Relaxed surfaces of Nb4AlC2 (P63/mmc)

Miller indices refer to the conventional cell with roughly a = 3.1 Å, c = 23.8 Å. A slab's termination, or an adsorbate's site, needn't be the most stable one. Unless it was free, the lattice is the bulk crystal's, which may come from another functional.

A (0001) slab (2 Al, 4 C and 8 Nb atoms), relaxed in r2SCAN with the first 9 atoms held:
14
Lattice="3.1191 0 0 -1.5595 2.7012 0 0 0 36.4196" pbc="T T F"
C 0 0 10.874
Nb 0 1.801 12.109
Nb 1.56 0.9 14.603
C 0 0 15.838
Nb 0 1.801 17.098
Al 1.56 0.9 19.322
Nb 0 1.801 21.546
C 0 0 22.806
Nb 1.56 0.9 24.041
Al 0 1.801 7.418
Nb 1.56 0.9 9.617
Nb 0 1.801 26.552
C 0 0 27.798
Nb 1.56 0.9 29.009

A (0001) slab with H added as an adsorbate (6 Al, 12 C, 1 H and 24 Nb atoms), relaxed in r2SCAN with the first 33 atoms held:
43
Lattice="0 5.4024 0 -4.6786 2.7012 0 0 0 36.4196" pbc="T T F"
Al -3.119 1.801 6.168
Al 0 1.801 6.168
Al -1.56 4.502 6.168
Nb -1.56 0.9 8.367
Nb -3.119 3.602 8.367
Nb 0 3.602 8.367
C 0 0 9.624
C -1.56 2.701 9.624
C -3.119 5.402 9.624
Nb -3.119 1.801 10.859
Nb 0 1.801 10.859
Nb -1.56 4.502 10.859
Nb -1.56 0.9 13.353
Nb -3.119 3.602 13.353
Nb 0 3.602 13.353
C 0 0 14.588
C -1.56 2.701 14.588
C -3.119 5.402 14.588
Nb -3.119 1.801 15.848
Nb 0 1.801 15.848
Nb -1.56 4.502 15.848
Al -1.56 0.9 18.072
Al -3.119 3.602 18.072
Al 0 3.602 18.072
Nb -3.119 1.801 20.296
Nb 0 1.801 20.296
Nb -1.56 4.502 20.296
C 0 0 21.556
C -1.56 2.701 21.556
C -3.119 5.402 21.556
Nb -1.56 0.9 22.791
Nb -3.119 3.602 22.791
Nb 0 3.602 22.791
Nb -3.119 1.801 25.287
Nb 0 1.801 25.314
Nb -1.56 4.502 25.314
C -4.662 2.692 26.546
C -1.576 2.692 26.546
C -3.119 5.421 26.546
Nb -1.567 0.905 27.76
Nb -3.119 3.593 27.76
Nb -4.672 6.307 27.76
H -3.119 1.801 28.767

A (0001) slab with H added as an adsorbate (6 Al, 12 C, 1 H and 24 Nb atoms), relaxed in r2SCAN with the first 33 atoms held:
43
Lattice="0 5.4024 0 -4.6786 2.7012 0 0 0 36.4196" pbc="T T F"
Al -3.119 1.801 6.168
Al 0 1.801 6.168
Al -1.56 4.502 6.168
Nb -1.56 0.9 8.367
Nb -3.119 3.602 8.367
Nb 0 3.602 8.367
C 0 0 9.624
C -1.56 2.701 9.624
C -3.119 5.402 9.624
Nb -3.119 1.801 10.859
Nb 0 1.801 10.859
Nb -1.56 4.502 10.859
Nb -1.56 0.9 13.353
Nb -3.119 3.602 13.353
Nb 0 3.602 13.353
C 0 0 14.588
C -1.56 2.701 14.588
C -3.119 5.402 14.588
Nb -3.119 1.801 15.848
Nb 0 1.801 15.848
Nb -1.56 4.502 15.848
Al -1.56 0.9 18.072
Al -3.119 3.602 18.072
Al 0 3.602 18.072
Nb -3.119 1.801 20.296
Nb 0 1.801 20.296
Nb -1.56 4.502 20.296
C 0 0 21.556
C -1.56 2.701 21.556
C -3.119 5.402 21.556
Nb -1.56 0.9 22.791
Nb -3.119 3.602 22.791
Nb 0 3.602 22.791
Nb -3.109 1.795 25.303
Nb 0 1.812 25.303
Nb -1.57 4.496 25.303
C 0 0 26.489
C -1.56 2.701 26.575
C -3.119 5.402 26.575
Nb -1.529 0.883 27.773
Nb -3.15 3.584 27.773
Nb 0 3.637 27.773
H 0 0 28.914

A (0001) slab with Cl added as an adsorbate (6 Al, 12 C, 1 Cl and 24 Nb atoms), relaxed in r2SCAN with the first 33 atoms held:
43
Lattice="0 5.4024 0 -4.6786 2.7012 0 0 0 36.4196" pbc="T T F"
Al -3.119 1.801 6.168
Al 0 1.801 6.168
Al -1.56 4.502 6.168
Nb -1.56 0.9 8.367
Nb -3.119 3.602 8.367
Nb 0 3.602 8.367
C 0 0 9.624
C -1.56 2.701 9.624
C -3.119 5.402 9.624
Nb -3.119 1.801 10.859
Nb 0 1.801 10.859
Nb -1.56 4.502 10.859
Nb -1.56 0.9 13.353
Nb -3.119 3.602 13.353
Nb 0 3.602 13.353
C 0 0 14.588
C -1.56 2.701 14.588
C -3.119 5.402 14.588
Nb -3.119 1.801 15.848
Nb 0 1.801 15.848
Nb -1.56 4.502 15.848
Al -1.56 0.9 18.072
Al -3.119 3.602 18.072
Al 0 3.602 18.072
Nb -3.119 1.801 20.296
Nb 0 1.801 20.296
Nb -1.56 4.502 20.296
C 0 0 21.556
C -1.56 2.701 21.556
C -3.119 5.402 21.556
Nb -1.56 0.9 22.791
Nb -3.119 3.602 22.791
Nb 0 3.602 22.791
Nb -3.112 1.797 25.292
Nb 0 1.809 25.292
Nb -1.567 4.498 25.292
C 0 0 26.514
C -1.56 2.701 26.557
C -3.119 5.402 26.557
Nb -1.549 0.894 27.757
Nb -3.13 3.595 27.757
Nb 0 3.614 27.757
Cl 0 0 29.64

A (0001) slab with Cl added as an adsorbate (6 Al, 12 C, 1 Cl and 24 Nb atoms), relaxed in r2SCAN with the first 33 atoms held:
43
Lattice="0 5.4024 0 -4.6786 2.7012 0 0 0 36.4196" pbc="T T F"
Al -3.119 1.801 6.168
Al 0 1.801 6.168
Al -1.56 4.502 6.168
Nb -1.56 0.9 8.367
Nb -3.119 3.602 8.367
Nb 0 3.602 8.367
C 0 0 9.624
C -1.56 2.701 9.624
C -3.119 5.402 9.624
Nb -3.119 1.801 10.859
Nb 0 1.801 10.859
Nb -1.56 4.502 10.859
Nb -1.56 0.9 13.353
Nb -3.119 3.602 13.353
Nb 0 3.602 13.353
C 0 0 14.588
C -1.56 2.701 14.588
C -3.119 5.402 14.588
Nb -3.119 1.801 15.848
Nb 0 1.801 15.848
Nb -1.56 4.502 15.848
Al -1.56 0.9 18.072
Al -3.119 3.602 18.072
Al 0 3.602 18.072
Nb -3.119 1.801 20.296
Nb 0 1.801 20.296
Nb -1.56 4.502 20.296
C 0 0 21.556
C -1.56 2.701 21.556
C -3.119 5.402 21.556
Nb -1.56 0.9 22.791
Nb -3.119 3.602 22.791
Nb 0 3.602 22.791
Nb -3.119 1.801 25.282
Nb 0 1.801 25.322
Nb -1.56 4.502 25.322
C -4.662 2.692 26.541
C -1.576 2.692 26.541
C -3.119 5.422 26.541
Nb -1.561 0.901 27.75
Nb -3.119 3.6 27.75
Nb -4.677 6.303 27.75
Cl -3.12 1.801 29.631

A (0001) slab (6 Al, 12 C and 24 Nb atoms), relaxed in HSE06+D4 with the first 33 atoms held:
42
Lattice="0 5.4024 0 -4.6786 2.7012 0 0 0 36.4196" pbc="T T F"
Al -3.119 1.801 6.168
Al 0 1.801 6.168
Al -1.56 4.502 6.168
Nb -1.56 0.9 8.367
Nb -3.119 3.602 8.367
Nb 0 3.602 8.367
C 0 0 9.624
C -1.56 2.701 9.624
C -3.119 5.402 9.624
Nb -3.119 1.801 10.859
Nb 0 1.801 10.859
Nb -1.56 4.502 10.859
Nb -1.56 0.9 13.353
Nb -3.119 3.602 13.353
Nb 0 3.602 13.353
C 0 0 14.588
C -1.56 2.701 14.588
C -3.119 5.402 14.588
Nb -3.119 1.801 15.848
Nb 0 1.801 15.848
Nb -1.56 4.502 15.848
Al -1.56 0.9 18.072
Al -3.119 3.602 18.072
Al 0 3.602 18.072
Nb -3.119 1.801 20.296
Nb 0 1.801 20.296
Nb -1.56 4.502 20.296
C 0 0 21.556
C -1.56 2.701 21.556
C -3.119 5.402 21.556
Nb -1.56 0.9 22.791
Nb -3.119 3.602 22.791
Nb 0 3.602 22.791
Nb -3.119 1.801 25.27
Nb 0 1.801 25.27
Nb -1.56 4.502 25.27
C 0 0 26.498
C -1.56 2.701 26.498
C -3.119 5.402 26.498
Nb -1.56 0.9 27.682
Nb -3.119 3.602 27.682
Nb 0 3.602 27.682

A (0001) slab with H added as an adsorbate (6 Al, 12 C, 1 H and 24 Nb atoms), relaxed in HSE06+D4 with the first 33 atoms held:
43
Lattice="0 5.4024 0 -4.6786 2.7012 0 0 0 36.4196" pbc="T T F"
Al -3.119 1.801 6.168
Al 0 1.801 6.168
Al -1.56 4.502 6.168
Nb -1.56 0.9 8.367
Nb -3.119 3.602 8.367
Nb 0 3.602 8.367
C 0 0 9.624
C -1.56 2.701 9.624
C -3.119 5.402 9.624
Nb -3.119 1.801 10.859
Nb 0 1.801 10.859
Nb -1.56 4.502 10.859
Nb -1.56 0.9 13.353
Nb -3.119 3.602 13.353
Nb 0 3.602 13.353
C 0 0 14.588
C -1.56 2.701 14.588
C -3.119 5.402 14.588
Nb -3.119 1.801 15.848
Nb 0 1.801 15.848
Nb -1.56 4.502 15.848
Al -1.56 0.9 18.072
Al -3.119 3.602 18.072
Al 0 3.602 18.072
Nb -3.119 1.801 20.296
Nb 0 1.801 20.296
Nb -1.56 4.502 20.296
C 0 0 21.556
C -1.56 2.701 21.556
C -3.119 5.402 21.556
Nb -1.56 0.9 22.791
Nb -3.119 3.602 22.791
Nb 0 3.602 22.791
Nb -3.119 1.801 25.248
Nb 0 1.801 25.284
Nb -1.56 4.502 25.284
C -4.663 2.692 26.491
C -1.575 2.692 26.491
C -3.119 5.42 26.491
Nb -1.569 0.906 27.69
Nb -3.119 3.59 27.691
Nb -4.669 6.309 27.691
H -3.119 1.801 28.684

A (0001) slab with Cl added as an adsorbate (6 Al, 12 C, 1 Cl and 24 Nb atoms), relaxed in HSE06+D4 with the first 33 atoms held:
43
Lattice="0 5.4024 0 -4.6786 2.7012 0 0 0 36.4196" pbc="T T F"
Al -3.119 1.801 6.168
Al 0 1.801 6.168
Al -1.56 4.502 6.168
Nb -1.56 0.9 8.367
Nb -3.119 3.602 8.367
Nb 0 3.602 8.367
C 0 0 9.624
C -1.56 2.701 9.624
C -3.119 5.402 9.624
Nb -3.119 1.801 10.859
Nb 0 1.801 10.859
Nb -1.56 4.502 10.859
Nb -1.56 0.9 13.353
Nb -3.119 3.602 13.353
Nb 0 3.602 13.353
C 0 0 14.588
C -1.56 2.701 14.588
C -3.119 5.402 14.588
Nb -3.119 1.801 15.848
Nb 0 1.801 15.848
Nb -1.56 4.502 15.848
Al -1.56 0.9 18.072
Al -3.119 3.602 18.072
Al 0 3.602 18.072
Nb -3.119 1.801 20.296
Nb 0 1.801 20.296
Nb -1.56 4.502 20.296
C 0 0 21.556
C -1.56 2.701 21.556
C -3.119 5.402 21.556
Nb -1.56 0.9 22.791
Nb -3.119 3.602 22.791
Nb 0 3.602 22.791
Nb -3.11 1.795 25.26
Nb 0 1.812 25.26
Nb -1.569 4.497 25.26
C 0 0 26.456
C -1.56 2.701 26.504
C -3.119 5.402 26.504
Nb -1.554 0.897 27.689
Nb -3.124 3.599 27.689
Nb 0 3.608 27.689
Cl 0 0 29.525
